Relaxed surfaces of AgAlO2 (R-3m)

Miller indices refer to the conventional cell with roughly a = 2.9 Å, c = 18.3 Å. A slab's termination, or an adsorbate's site, needn't be the most stable one. Unless it was free, the lattice is the bulk crystal's, which may come from another functional.

A (01-12) slab (4 Ag, 4 Al and 8 O atoms), relaxed in r2SCAN+rVV10:
16
Lattice="2.87 0 0 0 6.3369 0 0 0 22.6971" pbc="T T F"
O 0 3.068 7.27
Ag 0 5.127 7.667
Al 1.435 2.122 7.873
O 0 0.838 8.222
O 1.435 2.388 9.692
Ag 1.435 4.433 10.14
Al 0 1.222 10.151
O 1.435 0.109 10.668
O 0 1.678 12.029
Al 1.435 0.566 12.546
Ag 0 3.692 12.557
O 0 5.737 13.005
O 1.435 0.95 14.476
Al 0 6.002 14.824
Ag 1.435 2.997 15.03
O 1.435 5.056 15.427

A (01-12) slab with CO added as an adsorbate (12 Ag, 12 Al, 1 C and 25 O atoms), relaxed in r2SCAN+rVV10 with the first 24 atoms held:
50
Lattice="2.87 6.3369 0 -5.74 6.3369 0 0 0 22.6971" pbc="T T F"
O 0 3.068 6.02
O -2.87 9.405 6.02
O 0 9.405 6.02
Ag -2.87 5.127 6.417
Ag 0 5.127 6.417
Ag -2.87 11.464 6.417
Al -1.435 2.122 6.623
Al -4.305 8.459 6.623
Al -1.435 8.459 6.623
O 0 0.838 6.972
O -2.87 7.175 6.972
O 0 7.175 6.972
O -1.435 2.388 8.442
O -4.305 8.725 8.442
O -1.435 8.725 8.442
Al 0 1.222 8.901
Ag -1.435 4.433 8.89
Ag 1.435 4.433 8.89
Al -2.87 7.559 8.901
Al 0 7.559 8.901
Ag -1.435 10.77 8.89
O -4.305 6.446 9.418
O -1.435 6.446 9.418
O 1.435 6.446 9.418
O 0 1.682 10.778
O -2.869 8.012 10.777
O 0 8.013 10.778
Ag -2.87 3.687 11.3
Ag 0.001 3.703 11.313
Al -4.306 6.902 11.288
Al -1.432 6.895 11.3
Al 1.433 6.899 11.299
Ag -2.87 10.024 11.299
O -2.873 5.729 11.746
O -2.867 12.067 11.744
O 0.001 5.745 11.791
O -4.305 7.28 13.219
O -1.456 7.292 13.215
O 1.458 7.293 13.215
Al -2.875 5.997 13.561
Al 0 6.056 13.642
Al -2.864 12.333 13.559
Ag -1.431 2.997 13.772
Ag -4.303 9.328 13.769
Ag -1.439 9.331 13.779
O -1.448 5.047 14.179
O 1.448 5.045 14.176
O -4.305 5.051 14.178
C 0.031 6.713 15.776
O 0.074 6.744 16.901

A (01-12) slab with CO added as an adsorbate (12 Ag, 12 Al, 1 C and 25 O atoms), relaxed in r2SCAN+rVV10 with the first 24 atoms held:
50
Lattice="2.87 6.3369 0 -5.74 6.3369 0 0 0 22.6971" pbc="T T F"
O 0 3.068 6.02
O -2.87 9.405 6.02
O 0 9.405 6.02
Ag -2.87 5.127 6.417
Ag 0 5.127 6.417
Ag -2.87 11.464 6.417
Al -1.435 2.122 6.623
Al -4.305 8.459 6.623
Al -1.435 8.459 6.623
O 0 0.838 6.972
O -2.87 7.175 6.972
O 0 7.175 6.972
O -1.435 2.388 8.442
O -4.305 8.725 8.442
O -1.435 8.725 8.442
Al 0 1.222 8.901
Ag -1.435 4.433 8.89
Ag 1.435 4.433 8.89
Al -2.87 7.559 8.901
Al 0 7.559 8.901
Ag -1.435 10.77 8.89
O -4.305 6.446 9.418
O -1.435 6.446 9.418
O 1.435 6.446 9.418
O 0 1.678 10.779
O -2.87 8.015 10.778
O 0.001 8.015 10.779
Ag -2.87 3.687 11.319
Ag -0.004 3.688 11.317
Al -4.305 6.903 11.295
Al -1.435 6.902 11.297
Al 1.435 6.901 11.297
Ag -2.866 10.025 11.315
O -2.873 5.734 11.757
O -0.001 5.734 11.758
O -2.866 12.071 11.756
O -4.305 7.3 13.222
O -1.438 7.293 13.213
O 1.438 7.288 13.218
Al -2.869 6.016 13.575
Al 0 6.014 13.578
Al -2.872 12.347 13.575
Ag -1.429 3.002 13.821
Ag -4.305 9.342 13.786
Ag -1.441 9.341 13.818
O -4.306 5.078 14.191
O -1.434 5.076 14.193
O 1.434 5.061 14.184
C -0.007 9.012 15.96
O -2.877 3.382 16.843
